Relaxed structures from a DFT study of these cases:
- the reaction Al* + Hacac(g) → Al(acac)* + H* (on O) at a top Al atom (originally bonded to 3 O) on bare α-Al2O3(0001)
- a top Al atom (originally bonded to 3 O) carrying 1 acac (the surface has 1 H on its O atoms) on bare α-Al2O3(0001)

They can include metastable forms and reference structures, such as a clean host or a free molecule. Learned potentials proposed many of the starting structures, and made any amorphous part.

A slab (Al56C5H8O86), relaxed in r2SCAN+rVV10 with the first 35 atoms held:
155
Lattice="12.5758 0 0 -6.2879 10.891 0 0 0 27.5" pbc="T T F"
Al 0.001 0 6
Al 8.085 1.556 6
Al 3.594 3.112 6
Al -0.897 4.668 6
Al 7.187 6.224 6
Al 2.696 7.78 6
Al -1.796 9.335 6
O 11.002 0.59 6.137
O 1.299 1.069 6.137
O 3.871 1.453 6.137
O 6.511 2.146 6.137
O 9.383 2.625 6.137
O -0.621 3.009 6.137
O 2.019 3.702 6.137
O 4.892 4.181 6.137
O 7.464 4.565 6.137
O -2.472 5.258 6.137
O 0.401 5.737 6.137
O 2.972 6.121 6.137
O 5.612 6.814 6.137
O -4.091 7.293 6.137
O -1.519 7.677 6.137
O 1.121 8.369 6.137
O 3.994 8.848 6.137
O 6.565 9.233 6.137
O -3.37 9.925 6.137
O -0.498 10.404 6.137
O 2.074 10.789 6.137
Al 5.391 1.038 7.002
Al 0.899 2.594 7.002
Al 8.984 4.149 7.002
Al 4.492 5.705 7.002
Al 0.001 7.261 7.002
Al -4.491 8.817 7.002
Al 3.594 10.373 7.002
Al 2.696 0.522 7.286
Al 10.781 2.074 7.278
Al 6.289 3.631 7.288
Al 1.799 5.185 7.281
Al -2.696 6.743 7.283
Al 5.391 8.297 7.282
Al 0.898 9.856 7.284
O 4.275 0.066 8.292
O 6.789 0.563 8.288
O 9.591 0.928 8.275
O -0.213 1.615 8.273
O 2.305 2.117 8.282
O 5.1 2.492 8.296
O 7.866 3.174 8.283
O 10.377 3.674 8.266
O 0.615 4.049 8.27
O 3.383 4.734 8.28
O 5.891 5.23 8.279
O 8.698 5.604 8.286
O -1.115 6.291 8.274
O 1.403 6.789 8.28
O 4.205 7.158 8.282
O 6.974 7.837 8.285
O -3.085 8.341 8.289
O -0.289 8.717 8.287
O 2.478 9.393 8.282
O 4.998 9.888 8.274
O -4.773 10.26 8.276
Al -0.902 4.664 9.133
Al 8.087 1.556 9.176
Al 3.589 3.121 9.191
Al 7.184 6.217 9.18
Al 2.698 7.775 9.18
Al -1.797 9.342 9.188
Al -6.277 10.886 9.162
Al 5.386 1.05 9.594
Al 0.909 2.591 9.606
Al 8.975 4.157 9.608
Al 4.496 5.703 9.578
Al 0 7.271 9.574
Al -4.485 8.813 9.581
Al 3.585 10.358 9.568
O 11.177 0.456 10.434
O -0.641 3.23 10.418
O 8.381 0.108 10.483
O 1.118 0.955 10.45
O 3.876 1.666 10.51
O 6.689 2.044 10.497
O 9.209 2.524 10.456
O 2.214 3.597 10.455
O 4.709 4.106 10.507
O 7.46 4.784 10.465
O -2.284 5.134 10.481
O 0.224 5.657 10.451
O 2.989 6.326 10.486
O 5.778 6.697 10.49
O 8.308 7.2 10.491
O -1.5 7.879 10.496
O 1.29 8.259 10.489
O 3.806 8.754 10.477
O 6.589 9.43 10.485
O -3.206 9.807 10.505
O -0.686 10.322 10.492
Al 10.797 2.033 11.334
Al 2.668 0.555 11.512
Al 6.306 3.641 11.498
Al 1.799 5.168 11.462
Al -2.698 6.717 11.487
Al 5.396 8.302 11.479
Al 0.903 9.872 11.484
Al 0.011 0.028 11.746
Al -0.861 4.687 11.67
Al 8.103 1.597 11.771
Al 3.557 3.108 11.793
Al 7.21 6.206 11.764
Al 2.694 7.784 11.765
Al -1.804 9.345 11.773
O -0.406 1.579 12.52
O 0.619 4.226 12.529
O 6.98 0.47 12.628
O 9.638 1.166 12.6
O 5.107 2.707 12.639
O 7.732 3.116 12.642
O -2.031 3.554 12.617
O 3.185 4.648 12.643
O 6.084 5.117 12.646
O 8.724 5.772 12.619
O -1.29 6.164 12.623
O 1.571 6.667 12.622
O 4.217 7.373 12.623
O 6.794 7.74 12.621
O -2.913 8.217 12.643
O -0.278 8.931 12.633
O 2.3 9.315 12.627
O 5.174 9.803 12.607
O -4.779 10.491 12.638
O -2.204 10.875 12.639
Al 5.395 1.047 12.742
O 2.396 2.04 12.662
Al 4.503 5.709 12.667
Al -0.005 7.265 12.701
Al -4.493 8.827 12.679
Al 3.598 10.39 12.74
Al 0.83 2.618 13.131
Al 8.934 4.187 13.225
H -1.613 3.163 13.411
O -0.066 3.004 14.738
H 1.969 4.781 14.814
O 9.623 4.129 14.898
H -3.038 6.857 14.851
C 0.102 4.061 15.446
C -2.27 5.033 15.514
C 1.518 4.43 15.753
C -2.984 6.312 15.803
C -0.919 4.928 15.874
H 2.072 3.544 16.067
H 8.568 6.109 16.12
H 1.607 5.214 16.502
H -0.561 5.764 16.461
H -2.471 6.929 16.536

A slab (Al56C5H8O86), relaxed in r2SCAN+rVV10 with the first 35 atoms held:
155
Lattice="12.5758 0 0 -6.2879 10.891 0 0 0 27.5" pbc="T T F"
Al 0.001 0 6
Al 8.085 1.556 6
Al 3.594 3.112 6
Al -0.897 4.668 6
Al 7.187 6.224 6
Al 2.696 7.78 6
Al -1.796 9.335 6
O 11.002 0.59 6.137
O 1.299 1.069 6.137
O 3.871 1.453 6.137
O 6.511 2.146 6.137
O 9.383 2.625 6.137
O -0.621 3.009 6.137
O 2.019 3.702 6.137
O 4.892 4.181 6.137
O 7.464 4.565 6.137
O -2.472 5.258 6.137
O 0.401 5.737 6.137
O 2.972 6.121 6.137
O 5.612 6.814 6.137
O -4.091 7.293 6.137
O -1.519 7.677 6.137
O 1.121 8.369 6.137
O 3.994 8.848 6.137
O 6.565 9.233 6.137
O -3.37 9.925 6.137
O -0.498 10.404 6.137
O 2.074 10.789 6.137
Al 5.391 1.038 7.002
Al 0.899 2.594 7.002
Al 8.984 4.149 7.002
Al 4.492 5.705 7.002
Al 0.001 7.261 7.002
Al -4.491 8.817 7.002
Al 3.594 10.373 7.002
Al 2.689 0.517 7.284
Al 10.782 2.076 7.287
Al 6.296 3.637 7.276
Al 1.795 5.193 7.287
Al -2.695 6.739 7.283
Al 5.388 8.296 7.286
Al 0.903 9.847 7.285
O 4.276 0.061 8.295
O 6.793 0.564 8.279
O 9.606 0.923 8.272
O -0.204 1.617 8.293
O 2.322 2.109 8.311
O 5.086 2.481 8.277
O 7.862 3.15 8.279
O 10.391 3.668 8.283
O 0.617 4.04 8.298
O 3.369 4.74 8.274
O 5.884 5.223 8.264
O 8.702 5.601 8.259
O -1.106 6.294 8.282
O 1.395 6.792 8.278
O 4.199 7.16 8.279
O 6.974 7.849 8.266
O -3.091 8.342 8.275
O -0.295 8.734 8.302
O 2.479 9.394 8.282
O 4.999 9.895 8.287
O -4.778 10.274 8.285
Al 7.189 6.226 9.147
Al 8.122 1.537 9.179
Al 3.59 3.159 9.163
Al -0.894 4.678 9.197
Al 2.691 7.774 9.186
Al -1.826 9.317 9.199
Al -6.287 10.887 9.192
Al 5.391 1.037 9.475
Al 0.889 2.588 9.606
Al 9.004 4.142 9.602
Al 4.494 5.721 9.618
Al 0.003 7.261 9.593
Al -4.504 8.812 9.589
Al 3.605 10.36 9.592
O 4.696 4.041 10.44
O 7.469 4.782 10.377
O -2.274 5.15 10.447
O 5.807 6.72 10.427
O 8.383 0.094 10.47
O 11.173 0.475 10.499
O 1.125 0.974 10.507
O 6.6 1.998 10.507
O 9.177 2.499 10.455
O -0.62 3.211 10.511
O 2.21 3.575 10.492
O 0.221 5.652 10.504
O 2.965 6.325 10.465
O 8.301 7.202 10.457
O -1.511 7.899 10.489
O 1.291 8.255 10.493
O 3.81 8.744 10.487
O 6.573 9.438 10.491
O -3.207 9.798 10.484
O -0.685 10.398 10.546
O 4.001 1.611 10.631
Al 6.349 3.692 11.344
Al 10.74 2.102 11.523
Al 1.813 5.197 11.517
Al -2.725 6.699 11.47
Al 5.382 8.256 11.481
Al 0.939 9.832 11.519
Al 2.672 0.486 11.554
Al 7.175 6.201 11.719
Al 8.093 1.56 11.787
Al 3.563 3.169 11.773
Al -0.956 4.648 11.799
Al 2.732 7.737 11.779
Al -1.831 9.288 11.817
Al 6.264 10.887 11.773
Al 5.378 0.925 12.04
O 7.658 3.1 12.534
O 6.015 5.076 12.466
O 8.693 5.761 12.531
O 6.945 0.444 12.572
O -0.419 1.526 12.648
O 2.469 2.023 12.639
O 5.134 2.622 12.643
O 0.607 4.25 12.637
O -1.315 6.192 12.639
O 4.24 7.306 12.613
O 6.772 7.709 12.629
O -0.276 8.895 12.617
O 2.315 9.271 12.644
O 5.165 9.76 12.644
O -2.205 10.836 12.618
O 9.597 1.129 12.651
O 10.443 3.586 12.651
O 3.257 4.664 12.659
O 1.589 6.659 12.651
Al 0.008 7.237 12.72
O -2.95 8.186 12.651
O -4.799 10.455 12.66
Al 0.883 2.591 12.786
Al -4.52 8.79 12.78
Al 3.593 10.361 12.767
Al 8.863 4.163 13.174
Al 4.565 5.701 13.174
H 5.492 2.909 13.492
O 8.163 4.489 14.836
H -2.464 6.347 14.838
O 5.181 5.616 14.883
H 5.052 8.324 14.858
C 8.268 5.584 15.492
C 5.859 6.506 15.512
C -2.911 6.036 15.792
C 5.136 7.785 15.81
C 7.21 6.422 15.889
H 4.122 7.568 16.15
H -2.325 5.194 16.165
H -2.864 6.867 16.492
H 7.54 7.272 16.472
H 5.654 8.412 16.532

A slab (Al56C5H8O86), relaxed in r2SCAN+rVV10 with the first 35 atoms held:
155
Lattice="12.5758 0 0 -6.2879 10.891 0 0 0 27.5" pbc="T T F"
Al 0.001 0 6
Al 8.085 1.556 6
Al 3.594 3.112 6
Al -0.897 4.668 6
Al 7.187 6.224 6
Al 2.696 7.78 6
Al -1.796 9.335 6
O 11.002 0.59 6.137
O 1.299 1.069 6.137
O 3.871 1.453 6.137
O 6.511 2.146 6.137
O 9.383 2.625 6.137
O -0.621 3.009 6.137
O 2.019 3.702 6.137
O 4.892 4.181 6.137
O 7.464 4.565 6.137
O -2.472 5.258 6.137
O 0.401 5.737 6.137
O 2.972 6.121 6.137
O 5.612 6.814 6.137
O -4.091 7.293 6.137
O -1.519 7.677 6.137
O 1.121 8.369 6.137
O 3.994 8.848 6.137
O 6.565 9.233 6.137
O -3.37 9.925 6.137
O -0.498 10.404 6.137
O 2.074 10.789 6.137
Al 5.391 1.038 7.002
Al 0.899 2.594 7.002
Al 8.984 4.149 7.002
Al 4.492 5.705 7.002
Al 0.001 7.261 7.002
Al -4.491 8.817 7.002
Al 3.594 10.373 7.002
Al 2.694 0.52 7.287
Al 10.776 2.069 7.287
Al 6.291 3.63 7.286
Al 1.802 5.181 7.284
Al -2.703 6.745 7.276
Al 5.394 8.299 7.283
Al 0.904 9.861 7.285
O 4.28 0.078 8.272
O 6.796 0.562 8.282
O 9.591 0.923 8.278
O -0.213 1.625 8.298
O 2.296 2.126 8.293
O 5.102 2.493 8.288
O 7.871 3.168 8.279
O 10.381 3.66 8.274
O 0.607 4.068 8.311
O 3.374 4.728 8.285
O 5.886 5.227 8.266
O 8.705 5.596 8.264
O -1.096 6.276 8.277
O 1.404 6.784 8.295
O 4.204 7.155 8.275
O 6.969 7.847 8.259
O -3.064 8.345 8.279
O -0.29 8.713 8.279
O 2.466 9.38 8.302
O 4.985 9.898 8.282
O -4.777 10.277 8.283
Al 7.185 6.225 9.147
Al 8.092 1.555 9.186
Al 3.597 3.114 9.192
Al -0.936 4.641 9.163
Al 2.727 7.763 9.199
Al -1.797 9.377 9.179
Al 6.278 10.89 9.197
Al 0.001 7.262 9.475
Al 5.396 1.054 9.592
Al 0.909 2.587 9.606
Al 8.969 4.143 9.618
Al 4.503 5.696 9.589
Al -4.494 8.838 9.602
Al 3.593 10.374 9.593
O 7.447 4.78 10.427
O -2.253 5.158 10.44
O 8.295 7.189 10.377
O 6.559 9.459 10.448
O 8.376 0.102 10.493
O 11.165 0.477 10.504
O 1.124 0.969 10.511
O 3.885 1.659 10.499
O 6.692 2.039 10.487
O 9.21 2.517 10.465
O -0.606 3.239 10.492
O 2.189 3.598 10.507
O 4.711 4.085 10.491
O 3.001 6.326 10.485
O 5.783 6.699 10.457
O -1.436 7.828 10.507
O 1.22 8.21 10.546
O 3.797 8.745 10.49
O -3.158 9.81 10.455
O -0.678 10.325 10.47
O 0.199 5.77 10.63
Al -2.777 6.763 11.343
Al 2.692 0.471 11.523
Al 10.764 2.083 11.516
Al 6.329 3.644 11.481
Al 5.443 8.293 11.47
Al 0.899 9.899 11.519
Al 1.838 5.183 11.554
Al 7.213 6.225 11.719
Al 8.104 1.609 11.779
Al 3.61 3.093 11.773
Al -0.931 4.613 11.773
Al 2.755 7.773 11.817
Al -1.803 9.34 11.787
Al -6.24 10.85 11.799
Al 0.104 7.306 12.04
O 8.767 5.783 12.467
O 6.835 7.759 12.531
O -2.919 8.193 12.534
O 6.984 0.481 12.644
O -0.389 1.512 12.637
O 2.483 1.986 12.648
O 5.136 2.704 12.644
O 7.724 3.131 12.614
O 0.608 4.238 12.639
O 6.109 5.122 12.628
O -1.243 6.247 12.643
O 1.601 6.675 12.618
O -0.262 8.904 12.572
O 2.317 9.316 12.617
O 5.178 9.768 12.639
O 9.609 1.158 12.651
O -2.072 3.6 12.659
O 3.228 4.619 12.66
O 4.268 7.354 12.651
O -4.733 10.363 12.651
Al 3.611 10.391 12.719
O -2.181 10.858 12.651
Al 5.401 1.043 12.766
Al 0.909 2.581 12.786
Al 4.53 5.693 12.778
Al 8.951 4.214 13.174
Al -4.443 8.706 13.173
H -1.671 6.414 13.492
O -4.373 7.937 14.836
H 5.609 8.681 14.843
H 6.439 3.322 14.867
O 8.718 4.791 14.883
C 7.61 4.934 15.514
C 7.203 7.481 15.493
C 6.867 3.667 15.817
C 6.112 8.463 15.794
C 7.007 6.146 15.891
H 7.565 2.9 16.156
H 6.548 9.397 16.152
H 6.068 3.802 16.542
H 6.107 6.006 16.476
H 5.378 8.092 16.506

A slab (Al56C5H8O86), relaxed in r2SCAN+rVV10 with the first 35 atoms held:
155
Lattice="12.5758 0 0 -6.2879 10.891 0 0 0 27.5" pbc="T T F"
Al 0.001 0 6
Al 8.085 1.556 6
Al 3.594 3.112 6
Al -0.897 4.668 6
Al 7.187 6.224 6
Al 2.696 7.78 6
Al -1.796 9.335 6
O 11.002 0.59 6.137
O 1.299 1.069 6.137
O 3.871 1.453 6.137
O 6.511 2.146 6.137
O 9.383 2.625 6.137
O -0.621 3.009 6.137
O 2.019 3.702 6.137
O 4.892 4.181 6.137
O 7.464 4.565 6.137
O -2.472 5.258 6.137
O 0.401 5.737 6.137
O 2.972 6.121 6.137
O 5.612 6.814 6.137
O -4.091 7.293 6.137
O -1.519 7.677 6.137
O 1.121 8.369 6.137
O 3.994 8.848 6.137
O 6.565 9.233 6.137
O -3.37 9.925 6.137
O -0.498 10.404 6.137
O 2.074 10.789 6.137
Al 5.391 1.038 7.002
Al 0.899 2.594 7.002
Al 8.984 4.149 7.002
Al 4.492 5.705 7.002
Al 0.001 7.261 7.002
Al -4.491 8.817 7.002
Al 3.594 10.373 7.002
Al 2.696 0.522 7.286
Al 10.781 2.075 7.278
Al 6.289 3.632 7.288
Al 1.799 5.186 7.282
Al -2.696 6.742 7.283
Al 5.391 8.296 7.283
Al 0.898 9.854 7.283
O 4.276 0.064 8.292
O 6.791 0.562 8.288
O 9.591 0.929 8.275
O -0.214 1.614 8.275
O 2.307 2.117 8.284
O 5.1 2.49 8.294
O 7.865 3.174 8.284
O 10.378 3.675 8.266
O 0.616 4.047 8.268
O 3.382 4.735 8.28
O 5.891 5.23 8.279
O 8.696 5.605 8.287
O -1.115 6.292 8.273
O 1.403 6.791 8.278
O 4.205 7.16 8.283
O 6.974 7.837 8.287
O -3.087 8.34 8.288
O -0.289 8.72 8.287
O 2.48 9.395 8.283
O 4.998 9.889 8.275
O -4.773 10.259 8.274
Al -0.9 4.666 9.131
Al 8.088 1.559 9.173
Al 3.59 3.125 9.192
Al 7.181 6.218 9.185
Al 2.695 7.773 9.18
Al -1.8 9.337 9.188
Al -6.275 10.885 9.159
Al 5.384 1.048 9.584
Al 0.91 2.591 9.606
Al 8.976 4.162 9.609
Al 4.494 5.705 9.584
Al 0 7.273 9.58
Al -4.485 8.808 9.584
Al 3.587 10.357 9.563
O 11.171 0.455 10.439
O 1.12 0.95 10.447
O -0.639 3.234 10.417
O 0.229 5.653 10.445
O 8.388 0.108 10.489
O 3.88 1.66 10.515
O 6.685 2.038 10.493
O 9.212 2.527 10.457
O 2.211 3.596 10.459
O 4.708 4.099 10.496
O 7.459 4.784 10.468
O -2.285 5.142 10.479
O 2.986 6.331 10.483
O 5.781 6.698 10.489
O 8.308 7.196 10.501
O -1.504 7.886 10.489
O 1.294 8.265 10.482
O 3.81 8.76 10.484
O 6.587 9.429 10.486
O -3.208 9.807 10.501
O -0.684 10.33 10.5
Al 10.803 2.043 11.34
Al 2.666 0.549 11.512
Al 6.297 3.644 11.491
Al 1.797 5.172 11.473
Al -2.696 6.716 11.501
Al 5.398 8.296 11.482
Al 0.903 9.866 11.486
Al 0.013 0.022 11.736
Al -0.856 4.704 11.664
Al 8.102 1.598 11.76
Al 3.553 3.11 11.794
Al 7.211 6.2 11.775
Al 2.693 7.783 11.763
Al -1.806 9.337 11.771
O -0.397 1.577 12.501
O 0.61 4.234 12.548
O 6.982 0.474 12.632
O 9.636 1.179 12.608
O 5.105 2.706 12.634
O 7.721 3.115 12.62
O -2.02 3.587 12.616
O 3.184 4.648 12.639
O 6.074 5.117 12.649
O 8.723 5.762 12.646
O -1.283 6.175 12.615
O 1.569 6.673 12.619
O 4.216 7.373 12.626
O 6.792 7.737 12.627
O -2.912 8.215 12.638
O -0.277 8.931 12.634
O 2.299 9.316 12.626
O 5.178 9.806 12.614
O -4.784 10.483 12.648
O -2.212 10.867 12.636
Al 5.387 1.042 12.674
O 2.393 2.036 12.662
Al 4.494 5.71 12.718
Al -4.489 8.816 12.695
Al 3.597 10.395 12.685
Al -0.002 7.268 12.759
Al 0.831 2.63 13.127
Al 8.929 4.168 13.227
H -1.555 3.3 13.425
O -0.143 2.855 14.73
H 0.456 0.24 14.933
O 9.494 3.761 14.9
H 7.64 1.817 14.98
C -0.643 1.948 15.484
C 9.47 2.655 15.559
C 0.266 0.818 15.847
C 10.596 1.902 15.921
C 8.115 2.137 15.915
H 1.228 1.212 16.178
H 7.505 2.946 16.321
H 10.368 1.046 16.542
H 12.426 0.156 16.603
H 8.145 1.298 16.605
